Relaxed surfaces of Nb3WOs (R-3m)

Miller indices refer to the conventional cell with roughly a = 4.5 Å, c = 27.8 Å. A slab's termination, or an adsorbate's site, needn't be the most stable one. Unless it was free, the lattice is the bulk crystal's, which may come from another functional.

A (0001) slab (12 Nb, 4 Os and 4 W atoms), relaxed in r2SCAN with the first 10 atoms held:
20
Lattice="4.5473 0 0 -2.2736 3.9381 0 0 0 32.401" pbc="T T F"
Nb 2.274 1.313 12.03
W 0 0 12.941
Nb 0 2.625 13.877
Os 2.274 1.313 14.815
Nb 0 0 15.731
Nb 0 2.625 16.67
Nb 2.274 1.313 17.609
Os 0 0 18.525
Nb 0 2.625 19.463
W 2.274 1.313 20.399
Nb 0 0 7.587
Nb 0 2.625 8.474
Os 2.274 1.313 9.131
Nb 0 0 10.194
W 0 2.625 11.105
Nb 0 0 21.305
W 0 2.625 22.248
Nb 2.274 1.313 23.228
Os 0 0 23.963
Nb 0 2.625 24.798

A (0001) slab (24 Nb, 8 Os and 8 W atoms), relaxed in r2SCAN:
40
Lattice="4.5473 0 0 0 7.8762 0 0 0 33.3399" pbc="T T F"
Nb 0 0.012 7.642
Nb 0 2.665 8.467
Nb 2.274 6.522 8.479
Os 2.274 1.328 9.281
Os 0 5.247 9.335
Nb 2.274 3.928 10.096
Nb 0 0.005 10.206
W 0 2.633 11.077
W 2.274 6.564 11.112
Nb 2.274 1.332 12.032
Nb 0 5.238 12.038
W 2.274 3.938 12.928
W 0 7.875 12.949
Nb 0 2.624 13.887
Nb 2.274 6.566 13.892
Os 2.274 1.32 14.82
Os 0 5.245 14.819
Nb 0 0.003 15.737
Nb 2.274 3.939 15.738
Nb 0 2.625 16.671
Nb 2.274 6.564 16.669
Nb 2.274 1.31 17.603
Nb 0 5.25 17.602
Os 2.274 3.944 18.521
Os 0 7.869 18.52
Nb 0 2.622 19.448
Nb 2.274 6.565 19.453
W 2.274 1.313 20.391
W 0 5.25 20.412
Nb 2.274 3.951 21.302
Nb 0 7.857 21.308
W 0 2.625 22.228
W 2.274 6.555 22.263
Nb 2.274 1.308 23.134
Nb 0 5.261 23.244
Os 2.274 3.942 24.005
Os 0 7.861 24.059
Nb 0 2.666 24.861
Nb 2.274 6.524 24.873
Nb 2.274 1.301 25.698

A (1 0 -1 10) slab (30 Nb, 10 Os and 10 W atoms), relaxed in r2SCAN:
50
Lattice="4.5473 0 0 0 16.0759 0 0 0 23.9005" pbc="T T F"
Nb 2.274 12.849 7.318
Nb 0 1.619 7.422
Nb 0 4.815 7.415
Nb 0 8.031 7.421
W 2.274 3.22 7.476
W 2.274 6.402 7.499
Nb 0 11.185 7.452
Nb 0 14.5 7.459
Os 2.274 -0.001 7.615
Os 2.274 9.632 7.61
Os 0 12.854 9.626
Nb 0 -0.001 9.697
Nb 2.274 1.625 9.681
Os 0 3.204 9.654
Nb 2.274 4.818 9.656
W 0 6.441 9.655
Nb 2.274 8.033 9.695
W 0 9.634 9.698
Nb 2.274 11.248 9.68
Nb 2.274 14.449 9.68
Os 2.274 -0.001 11.946
Nb 0 4.833 11.926
W 2.274 12.856 11.948
Nb 0 1.598 11.974
Nb 2.274 3.216 11.95
Os 2.274 6.432 11.954
Nb 0 8.04 11.95
W 2.274 9.651 11.953
Nb 0 11.254 11.95
Nb 0 14.467 11.95
Nb 2.274 1.614 14.245
Os 0 3.227 14.246
Nb 2.274 4.806 14.219
Nb 0 6.432 14.203
Nb 2.274 8.058 14.22
Nb 2.274 11.259 14.22
W 0 12.874 14.202
Nb 2.274 14.474 14.206
W 0 16.067 14.246
Os 0 9.653 14.274
Os 2.274 6.433 16.286
Os 2.274 12.875 16.29
W 2.274 0.029 16.402
W 2.274 3.212 16.424
Nb 0 8.008 16.442
Nb 0 11.322 16.448
Nb 0 1.617 16.486
Nb 0 4.812 16.478
Nb 0 14.477 16.479
Nb 2.274 9.658 16.583

A (11-20) slab (30 Nb, 10 Os and 10 W atoms), relaxed in r2SCAN:
50
Lattice="7.8762 0 0 2.6254 9.28 0 0 0 23.8746" pbc="T T F"
Nb 0 0 7.302
Nb 2.662 0.946 7.421
Nb 7.879 2.827 7.414
Nb 5.251 4.64 7.414
Nb 2.623 6.453 7.414
Nb 7.84 8.334 7.421
W 2.629 3.723 7.462
W 7.872 5.557 7.462
Os 5.267 1.84 7.606
Os 5.235 7.44 7.606
Os 1.298 1.838 9.628
Os 9.204 7.442 9.628
Nb 3.938 0 9.675
Nb 6.578 0.931 9.656
Nb 3.93 2.801 9.672
W 6.575 3.738 9.662
Nb 1.313 4.64 9.664
W 3.927 5.542 9.662
Nb 6.571 6.479 9.672
Nb 3.924 8.349 9.656
Nb 0 0 11.937
Nb 2.626 0.929 11.937
Os 5.256 1.864 11.937
Nb 7.872 2.796 11.937
W 2.617 3.709 11.937
Nb 5.251 4.64 11.937
W 7.885 5.571 11.937
Nb 2.63 6.484 11.937
Os 5.246 7.416 11.937
Nb 7.876 8.351 11.937
Nb 3.938 0 14.2
Nb 6.578 0.931 14.218
Os 1.298 1.838 14.246
Nb 3.93 2.801 14.203
W 6.575 3.738 14.212
Nb 1.313 4.64 14.211
W 3.927 5.542 14.212
Nb 6.571 6.479 14.203
Os 9.204 7.442 14.246
Nb 3.924 8.349 14.218
Os 5.267 1.84 16.268
Os 5.235 7.44 16.268
W 2.629 3.723 16.412
W 7.872 5.557 16.412
Nb 2.662 0.946 16.454
Nb 7.879 2.827 16.461
Nb 5.251 4.64 16.461
Nb 2.623 6.453 16.461
Nb 7.84 8.334 16.454
Nb 0 0 16.572

A (10-17) slab (48 Nb, 16 Os and 16 W atoms), relaxed in r2SCAN:
80
Lattice="4.5473 0 0 0 26.1192 0 0 0 25.9734" pbc="T T F"
Nb 0 9.951 7.598
W 2.274 11.489 7.84
Nb 2.274 0.128 8.015
Nb 0 13.06 8.019
W 0 24.621 7.991
Os 2.274 14.601 8.44
Os 0 1.626 8.467
Nb 2.274 3.164 8.533
Nb 0 16.146 8.566
Nb 0 4.796 8.684
Nb 2.274 17.778 8.722
Nb 2.274 6.387 9.053
Nb 0 19.373 9.12
Os 0 7.95 9.401
Os 2.274 20.93 9.541
Nb 2.274 9.478 9.582
Nb 0 22.489 9.585
W 2.274 24.15 9.734
W 0 11.079 9.932
Nb 2.274 12.642 10.227
Nb 0 25.724 10.235
W 2.274 1.176 10.482
W 0 14.228 10.507
Nb 0 2.787 10.761
Nb 2.274 15.817 10.768
Os 2.274 4.365 10.953
Os 0 17.413 10.985
Nb 0 5.931 11.265
Nb 2.274 18.963 11.299
Nb 2.274 7.496 11.545
Nb 0 20.556 11.6
Nb 2.274 22.166 11.847
Nb 0 9.1 11.882
Os 0 23.699 12.123
Os 2.274 10.657 12.166
Nb 2.274 25.327 12.416
Nb 0 12.253 12.456
W 0 0.796 12.723
W 2.274 13.833 12.733
Nb 2.274 2.387 12.985
Nb 0 15.42 12.988
W 0 3.973 13.24
W 2.274 17.011 13.251
Nb 2.274 5.553 13.517
Nb 0 18.599 13.557
Os 0 7.149 13.808
Os 2.274 20.227 13.85
Nb 2.274 8.707 14.091
Nb 0 21.76 14.127
Nb 0 10.311 14.428
Nb 2.274 23.369 14.373
Nb 2.274 11.875 14.708
Nb 0 24.963 14.674
Os 2.274 0.394 14.988
Os 0 13.442 15.02
Nb 0 1.989 15.205
Nb 2.274 15.019 15.213
W 2.274 3.579 15.467
W 0 16.631 15.491
Nb 0 5.165 15.746
Nb 2.274 18.202 15.739
W 2.274 6.728 16.042
W 0 19.776 16.239
Nb 0 8.328 16.391
Nb 2.274 21.436 16.388
Os 0 22.995 16.432
Os 2.274 9.856 16.572
Nb 0 11.42 16.92
Nb 2.274 24.553 16.853
Nb 0 0.028 17.252
Nb 2.274 13.01 17.289
Nb 2.274 1.66 17.407
Nb 0 14.642 17.44
Os 0 3.206 17.533
Os 2.274 16.181 17.506
Nb 2.274 4.746 17.955
Nb 0 17.679 17.959
W 2.274 19.305 17.982
W 0 6.318 18.133
Nb 2.274 7.855 18.376

A (10-14) slab (18 Nb, 6 Os and 6 W atoms), relaxed in r2SCAN with the first 10 atoms held:
30
Lattice="4.5473 0 0 0 10.6625 0 0 0 24.3823" pbc="T T F"
Nb 2.274 1.939 10.817
Nb 2.274 7.271 10.817
Nb 0 3.403 11.498
W 0 8.71 11.511
Os 2.274 4.847 12.189
Nb 2.274 10.171 12.193
Os 0 0.971 12.874
Nb 0 6.309 12.87
Nb 2.274 2.415 13.565
W 2.274 7.77 13.551
Nb 0 0.047 7.587
Nb 0 5.332 7.607
Nb 2.274 1.553 8.208
W 2.274 6.793 8.204
Nb 0 8.251 8.844
Os 0 2.938 8.851
Nb 2.274 4.392 9.387
Os 2.274 9.758 9.408
Nb 0 0.48 10.148
W 0 5.821 10.13
Nb 0 3.879 14.24
Nb 0 9.211 14.211
Nb 2.274 5.348 14.983
W 2.274 10.615 15.076
Os 0 6.731 15.527
Nb 0 1.473 15.641
Os 2.274 2.982 16.076
Nb 2.274 8.127 16.209
W 0 9.646 16.656
Nb 0 4.377 16.782

A (10-11) slab (18 Nb, 6 Os and 6 W atoms), relaxed in r2SCAN with the first 12 atoms held:
30
Lattice="4.5473 0 0 -2.2736 9.3724 0 0 0 26.087" pbc="T T F"
W 2.274 3.876 10.899
Nb 2.274 1.114 11.289
Os 0 7.719 11.681
Nb 0 4.962 12.071
Os 0 2.205 12.461
Nb 2.274 8.81 12.852
W 2.274 6.048 13.243
Nb 2.274 3.317 13.629
Nb 2.274 0.552 14.02
Nb 0 7.159 14.411
W 0 4.427 14.798
Nb 0 1.665 15.189
Nb 0 0.547 7.626
Os 2.274 7.179 8.092
Nb 2.274 4.354 8.266
Os 2.274 1.588 8.71
Nb 0 8.226 8.899
W 0 5.457 9.324
Nb 0 2.808 9.676
Nb 0 0.008 10.136
Nb 2.274 6.586 10.525
Os 2.274 8.299 15.624
Nb 2.274 5.545 15.926
Os 2.274 2.713 16.4
Nb 2.274 0.014 16.725
W 0 6.621 17.177
Nb 0 3.898 17.394
Nb 0 1.185 17.889
Nb 2.274 7.779 18.189
W 2.274 5.124 18.385

A (0 1 -1 20) slab (48 Nb, 16 Os and 16 W atoms), relaxed in r2SCAN:
80
Lattice="4.5473 0 0 0 27.8457 0 0 0 23.9984" pbc="T T F"
Nb 0 16.848 7.441
Nb 0 2.905 7.541
Nb 0 14.051 7.517
Nb 0 25.114 7.53
W 0 0.053 7.633
W 0 5.647 7.567
Nb 0 8.32 7.551
Nb 0 19.563 7.61
Os 0 11.173 7.712
Os 0 22.365 7.738
Nb 2.274 13.036 8.626
W 2.274 1.87 8.675
Nb 2.274 4.673 8.68
Os 2.274 7.444 8.732
Nb 2.274 10.193 8.658
Nb 2.274 15.842 8.722
Nb 2.274 21.38 8.697
Nb 2.274 26.904 8.739
Os 2.274 18.598 8.761
W 2.274 24.168 8.756
Nb 0 0.917 10.028
Os 0 3.67 10.006
Nb 0 6.414 10.028
Nb 0 9.226 10.015
Nb 0 12.082 10.02
Os 0 14.85 9.976
Nb 0 17.613 10.049
W 0 25.963 10.034
W 0 20.395 10.057
Nb 0 23.201 10.081
Nb 2.274 2.777 11.287
Nb 2.274 5.54 11.327
Nb 2.274 8.329 11.329
Os 2.274 11.128 11.266
Nb 2.274 13.928 11.302
W 2.274 16.697 11.334
Nb 2.274 19.484 11.33
W 2.274 22.261 11.342
Os 2.274 27.828 11.314
Nb 2.274 25.064 11.375
Nb 0 10.199 12.623
Nb 0 1.877 12.672
Nb 0 4.64 12.711
Os 0 7.435 12.684
W 0 13.001 12.657
Nb 0 15.779 12.668
W 0 18.566 12.665
Nb 0 21.335 12.696
Os 0 24.135 12.733
Nb 0 26.934 12.669
Nb 2.274 12.062 13.917
W 2.274 14.868 13.941
Nb 2.274 17.65 13.949
Nb 2.274 1.003 13.97
Os 2.274 3.747 13.992
Nb 2.274 6.5 13.97
W 2.274 9.3 13.964
Os 2.274 20.413 14.022
Nb 2.274 23.181 13.978
Nb 2.274 26.037 13.983
W 0 11.095 15.242
Os 0 16.665 15.237
Nb 0 2.745 15.318
W 0 5.548 15.324
Nb 0 8.359 15.26
Nb 0 13.883 15.302
Nb 0 19.421 15.277
Nb 0 25.07 15.341
Os 0 27.819 15.267
Nb 0 22.227 15.372
Os 2.274 12.897 16.261
Os 2.274 24.09 16.287
W 2.274 1.77 16.432
W 2.274 7.364 16.365
Nb 2.274 15.7 16.389
Nb 2.274 26.943 16.447
Nb 2.274 4.512 16.458
Nb 2.274 10.148 16.468
Nb 2.274 21.212 16.482
Nb 2.274 18.415 16.557

A (2 1 -3 10) slab (48 Nb, 16 Os and 16 W atoms), relaxed in r2SCAN:
80
Lattice="10.6625 0 0 -1.9393 11.8737 0 0 0 23.9841" pbc="T T F"
Nb 8.781 7.386 7.445
Nb 2.537 0.314 7.507
Nb 6.376 2.775 7.54
Nb 7.237 9.801 7.536
W 4.825 5.05 7.588
Nb -0.483 5.137 7.569
Nb 3.372 7.44 7.551
W 1.974 9.879 7.588
Os 7.795 0.395 7.706
Os 1.001 2.702 7.723
Nb -1.933 11.836 8.626
Nb 5.375 0.014 8.673
W 3.906 2.348 8.687
Nb 9.218 2.382 8.669
Nb 2.41 4.732 8.682
Os 7.765 4.722 8.743
Os 0.976 7.101 8.743
Nb 6.264 7.074 8.709
Nb -0.455 9.467 8.694
W 4.841 9.478 8.702
Nb 1.462 1.96 10.038
W 6.759 2.013 10.022
Nb -0.026 4.398 10.025
Nb 5.288 4.353 10.037
W 3.866 6.748 10.015
Nb 9.163 6.776 10.04
Os 7.737 9.112 9.986
Nb 2.429 9.156 10.016
Os 0.954 11.502 9.994
Nb 6.303 11.476 10.042
Nb 4.361 1.574 11.303
Os 9.688 1.588 11.288
Os 2.888 3.967 11.31
Nb 8.218 3.955 11.326
Nb 1.464 6.349 11.328
W 6.764 6.34 11.32
Nb -0.004 8.726 11.308
Nb 5.34 8.715 11.33
Nb -1.458 11.079 11.303
W 3.879 11.098 11.309
Nb 1.944 1.169 12.676
Nb 7.262 1.18 12.654
Nb 0.476 3.546 12.656
W 5.838 3.555 12.664
Os -0.948 5.928 12.674
Nb 4.383 5.939 12.658
Os 2.914 8.307 12.696
Nb 8.241 8.32 12.681
Nb 1.458 10.689 12.681
W 6.783 10.671 12.676
Nb 3.439 3.119 13.944
Nb 7.314 5.542 13.947
Nb 0.477 7.935 13.946
Nb 4.359 10.293 13.942
Nb 10.172 0.739 13.969
Os 4.865 0.783 13.999
W 8.736 3.146 13.969
Nb 1.965 5.497 13.959
W 5.843 7.882 13.962
Os -0.954 10.266 13.99
Os 0.963 2.794 15.241
Os 4.837 5.173 15.241
Nb 2.395 0.428 15.29
W 7.761 0.416 15.282
Nb 6.338 2.821 15.275
Nb -0.471 5.163 15.302
Nb 3.384 7.513 15.315
W 8.696 7.547 15.297
Nb 7.227 9.88 15.311
Nb 1.933 9.932 15.358
Os 0.938 7.193 16.261
Os 4.807 9.5 16.278
W 10.627 0.016 16.396
Nb 5.365 0.094 16.448
Nb 9.23 2.455 16.433
Nb 2.422 4.758 16.415
W 7.776 4.845 16.396
Nb 6.226 7.12 16.444
Nb 3.821 2.508 16.539
Nb -0.598 9.581 16.477

A (10-10) slab (48 Nb, 16 Os and 16 W atoms), relaxed in r2SCAN:
80
Lattice="4.5473 0 0 0 27.8399 0 0 0 23.9688" pbc="T T F"
Nb 0 2.707 7.542
Nb 0 8.201 7.481
Nb 0 13.914 7.467
Nb 0 27.722 7.456
W 0 5.497 7.571
Nb 0 19.481 7.555
W 0 22.192 7.588
Nb 0 24.972 7.592
Os 0 11.11 7.701
Os 0 16.682 7.696
Nb 2.274 9.229 8.6
Nb 2.274 12.087 8.636
Nb 2.274 17.627 8.629
Nb 2.274 0.905 8.715
W 2.274 3.706 8.688
Nb 2.274 6.459 8.691
W 2.274 14.799 8.666
Os 2.274 20.381 8.735
Nb 2.274 23.17 8.716
Os 2.274 25.963 8.763
Os 0 1.864 9.993
Nb 0 4.655 10.021
Os 0 7.449 9.984
Nb 0 10.205 10.006
W 0 13.042 9.977
Nb 0 15.766 10.025
Nb 0 18.602 10.017
Nb 0 21.398 10.035
W 0 24.147 10.036
Nb 0 26.948 10.034
Nb 2.274 0.014 11.327
Nb 2.274 2.8 11.313
W 2.274 5.57 11.307
Nb 2.274 8.342 11.285
Os 2.274 11.133 11.261
Nb 2.274 13.907 11.297
Os 2.274 16.719 11.277
Nb 2.274 19.497 11.321
W 2.274 22.303 11.323
Nb 2.274 25.058 11.343
Nb 0 9.266 12.642
Nb 0 12.062 12.626
W 0 14.817 12.646
Nb 0 17.622 12.647
Nb 0 0.938 12.684
W 0 3.709 12.662
Nb 0 6.48 12.656
Os 0 20.401 12.691
Nb 0 23.213 12.672
Os 0 25.987 12.708
Nb 2.274 4.625 13.948
Nb 2.274 10.171 13.934
W 2.274 12.973 13.933
Nb 2.274 15.722 13.934
Nb 2.274 21.354 13.944
Os 2.274 1.831 13.985
Os 2.274 7.416 13.976
Nb 2.274 18.518 13.952
W 2.274 24.078 13.992
Nb 2.274 26.915 13.962
Os 0 11.157 15.206
Os 0 16.739 15.234
Nb 0 2.821 15.278
W 0 5.574 15.281
Nb 0 8.375 15.253
Nb 0 13.95 15.253
Nb 0 19.493 15.34
W 0 22.321 15.303
Nb 0 25.033 15.333
Nb 0 0.051 15.369
Os 2.274 20.438 16.272
Os 2.274 26.01 16.268
W 2.274 3.783 16.398
Nb 2.274 6.573 16.427
Nb 2.274 12.148 16.376
W 2.274 14.928 16.381
Nb 2.274 17.639 16.414
Nb 2.274 1.079 16.488
Nb 2.274 9.398 16.513
Nb 2.274 23.206 16.502

A (11-23) slab (60 Nb, 20 Os and 20 W atoms), relaxed in r2SCAN:
100
Lattice="9.6442 0 0 2.1441 15.6057 0 0 0 25.8217" pbc="T T F"
Nb 9.586 0.553 7.625
Nb 1.791 4.937 7.703
Nb 2.82 12.944 7.761
Os 2.206 2.353 8.14
Nb 3.789 7.473 8.147
Nb 4.859 15.289 8.131
Os 3.353 10.206 8.158
W 4.271 4.724 8.347
W 5.362 12.569 8.389
Nb 4.855 1.988 8.494
Nb 5.906 9.802 8.535
W 7.454 14.898 8.75
W 6.366 7.081 8.763
Nb 6.921 4.324 8.895
Nb 7.974 12.163 8.933
Os 7.507 1.572 9.217
Os 8.529 9.456 9.347
Nb 9.641 3.973 9.45
Nb 9.048 6.744 9.354
Nb 10.134 14.514 9.37
Nb 10.704 11.773 9.49
Nb 1.556 9.008 9.711
Nb 0.563 1.24 9.971
Os 2.127 6.328 9.967
Os 3.202 14.145 10.011
Nb 2.697 3.614 10.322
Nb 3.743 11.409 10.31
W 3.257 0.861 10.512
W 4.292 8.661 10.492
Nb 4.833 5.966 10.705
Nb 5.892 13.762 10.738
W 5.371 3.239 10.894
W 6.412 11.051 10.937
Nb 5.887 0.504 11.138
Nb 6.958 8.311 11.146
Os 7.527 5.578 11.304
Os 8.581 13.368 11.346
Nb 8.046 2.885 11.555
Nb 9.117 10.682 11.574
Nb 8.562 0.113 11.833
Nb 9.647 7.924 11.782
Nb 10.179 5.222 12.006
Nb 11.245 13.022 12.03
Os 2.123 10.293 12.222
Os 1.067 2.512 12.293
Nb 2.679 7.583 12.45
Nb 3.764 15.378 12.522
W 3.216 4.868 12.685
W 4.282 12.672 12.713
Nb 3.75 2.135 12.911
Nb 4.822 9.938 12.911
W 5.363 7.204 13.108
W 6.428 15.008 13.137
Nb 5.88 4.497 13.3
Nb 6.965 12.292 13.372
Os 6.433 1.758 13.529
Os 7.522 9.582 13.599
Nb 8.043 6.853 13.792
Nb 9.11 14.654 13.816
Nb 8.583 4.157 13.988
Nb 9.642 11.951 14.04
Nb 10.172 9.194 14.248
Nb 9.099 1.384 14.267
Os 1.063 6.507 14.476
Os 2.117 14.297 14.518
Nb 1.613 3.766 14.683
Nb 2.686 11.565 14.676
W 2.129 1.031 14.927
W 3.232 8.825 14.885
Nb 3.753 6.113 15.084
Nb 4.811 13.909 15.116
W 4.243 3.409 15.31
W 5.352 11.214 15.33
Nb 4.803 0.656 15.5
Nb 5.901 8.466 15.511
Os 6.442 5.731 15.811
Nb 6.937 3.029 15.851
Os 7.517 13.548 15.854
Nb 8.088 10.868 16.111
Nb 8.584 8.103 16.332
Nb 7.503 0.297 16.372
Nb 9.155 5.361 16.452
Os 10.759 10.419 16.475
Nb 10.24 13.132 16.467
Os 9.637 2.698 16.605
Nb 1.67 7.713 16.888
Nb 2.723 15.552 16.927
W 2.19 4.978 17.072
W 3.279 12.794 17.059
Nb 2.646 2.282 17.328
Nb 3.738 10.073 17.287
W 4.282 7.307 17.432
W 5.373 15.151 17.474
Os 5.294 1.916 17.682
Nb 4.785 4.586 17.691
Os 6.292 9.67 17.663
Nb 5.856 12.402 17.675
Nb 6.824 6.932 18.06
Nb 7.853 14.938 18.119
Nb 7.558 3.717 18.196

A (11-26) slab (36 Nb, 12 Os and 12 W atoms), relaxed in r2SCAN:
60
Lattice="7.8762 0 0 2.6254 10.3342 0 0 0 26.6212" pbc="T T F"
Nb 6.644 9.821 7.57
Os 5.092 4.672 7.734
W 6.464 0.375 7.984
Nb 7.795 5.518 7.976
Nb 2.596 6.282 8.157
Nb 1.29 1.235 8.297
W 3.934 1.967 8.588
Nb 5.197 7.14 8.662
Nb 6.528 2.823 8.999
Os 7.871 7.982 9.034
Os 1.27 3.669 9.444
Nb 2.614 8.853 9.387
W 5.278 9.687 9.79
Nb 3.885 4.451 9.862
Nb 6.576 5.352 10.25
Nb 5.273 0.186 10.278
W 7.904 0.998 10.628
Nb 9.228 6.192 10.67
Os 3.938 7.004 11.028
Nb 2.639 1.81 11.076
Os 5.269 2.67 11.473
Nb 6.578 7.856 11.489
Nb 7.889 3.491 11.883
W 9.206 8.678 11.881
Nb 2.619 4.332 12.308
Nb 3.939 9.487 12.296
Nb 5.252 5.183 12.693
W 6.568 10.324 12.704
Nb 6.58 0.828 13.095
Os 7.874 6.007 13.099
Os 1.315 1.655 13.522
Nb 2.608 6.834 13.527
Nb 3.937 2.479 13.928
W 5.247 7.673 13.918
Nb 6.57 3.33 14.313
Nb 7.875 8.509 14.325
Nb 1.3 4.171 14.738
W 2.609 9.319 14.74
Os 3.919 4.993 15.148
Nb 5.236 10.141 15.132
Nb 6.55 5.852 15.545
Os 5.251 0.658 15.593
Nb 7.837 1.47 15.951
W 9.161 6.664 15.993
Nb 3.916 7.476 16.343
Nb 2.613 2.311 16.371
Nb 5.304 3.211 16.759
W 6.537 8.309 16.831
Os 7.918 3.993 17.177
Nb 9.201 9.144 17.234
Nb 2.661 4.839 17.622
Os 3.943 10.014 17.587
Nb 3.991 0.522 17.959
W 5.254 5.695 18.033
Nb 7.899 6.427 18.325
Nb 6.593 1.381 18.464
Nb 1.393 2.145 18.645
W 2.725 7.287 18.637
Os 4.097 2.99 18.887
Nb 5.17 8.176 19.051
